Relaxed structures: Pm-3m FeCo(110) on F-43m SiGe(110)

2 cells of FeCo(110) on 1 of SiGe(110), with [1-10] along [1-10]; the film is strained by −2.2% and −2.2% in the plane and +2.4% along its normal. The learned potential PET-MAD placed the film on the substrate, for up to three pairs of terminations. DFT then relaxed up to 6 Å on each side of the interface, with the rest of the substrate held and the rest of the film rigid, and the same atoms of each slab alone.

The interface (12 Co, 12 Fe, 12 Ge, 2 H and 12 Si atoms), relaxed in r2SCAN+rVV10:
50
Lattice="3.9106 0 0 0 5.5305 0 0 0 48" pbc="T T F"
H 1.962 3.64 6.523
H 0.014 0.519 6.553
Si 0.007 1.399 7.76
Ge 1.963 2.748 7.775
Ge 0.007 0.002 9.695
Si 1.961 4.153 9.694
Si 0.003 1.384 11.648
Ge 1.959 2.767 11.65
Ge 0 0 13.604
Si 1.955 4.148 13.604
Si 0 1.383 15.559
Ge 1.955 2.765 15.559
Ge 0 0 17.514
Si 1.955 4.148 17.514
Si 0 1.383 19.47
Ge 1.955 2.765 19.47
Ge 0 0 21.425
Si 1.955 4.148 21.425
Si 0 1.383 23.38
Ge 1.955 2.765 23.38
Si 1.946 4.134 25.346
Ge 3.902 5.517 25.33
Si 3.899 1.392 27.266
Ge 1.943 2.772 27.319
Ge 3.887 0.078 29.243
Si 1.932 3.939 29.408
Co 1.918 0.052 31.194
Fe 3.874 1.482 31.232
Fe 3.875 4.108 31.185
Co 1.917 2.792 31.347
Co 3.865 0.022 33.239
Fe 1.911 1.385 33.263
Co 3.867 2.792 33.276
Fe 1.911 4.184 33.257
Co 1.905 0.018 35.283
Fe 3.86 1.397 35.277
Co 1.905 2.783 35.278
Fe 3.86 4.168 35.274
Co 3.855 0.017 37.296
Fe 1.899 1.4 37.296
Co 3.855 2.782 37.296
Fe 1.899 4.165 37.296
Co 1.899 0.017 39.344
Fe 3.855 1.4 39.344
Co 1.899 2.782 39.344
Fe 3.855 4.165 39.344
Co 3.855 0.017 41.393
Fe 1.899 1.4 41.393
Co 3.855 2.782 41.393
Fe 1.899 4.165 41.393

The strained slab of Pm-3m FeCo(110) alone (12 Co and 12 Fe atoms), relaxed in r2SCAN+rVV10:
24
Lattice="3.9106 0 0 0 5.5305 0 0 0 24" pbc="T T F"
Fe 3.546 1.471 6.926
Fe 3.546 4.237 6.926
Co 1.59 0.089 7.055
Co 1.59 2.854 7.055
Co 3.546 0.089 8.983
Fe 1.59 1.471 8.965
Co 3.546 2.854 8.983
Fe 1.59 4.237 8.965
Co 1.59 0.089 11.006
Fe 3.545 1.471 11.004
Co 1.59 2.854 11.006
Fe 3.545 4.237 11.004
Co 3.545 0.089 13.024
Fe 1.59 1.471 13.024
Co 3.545 2.854 13.024
Fe 1.59 4.237 13.024
Co 1.59 0.089 15.073
Fe 3.545 1.471 15.073
Co 1.59 2.854 15.073
Fe 3.545 4.237 15.073
Co 3.545 0.089 17.121
Fe 1.59 1.471 17.121
Co 3.545 2.854 17.121
Fe 1.59 4.237 17.121
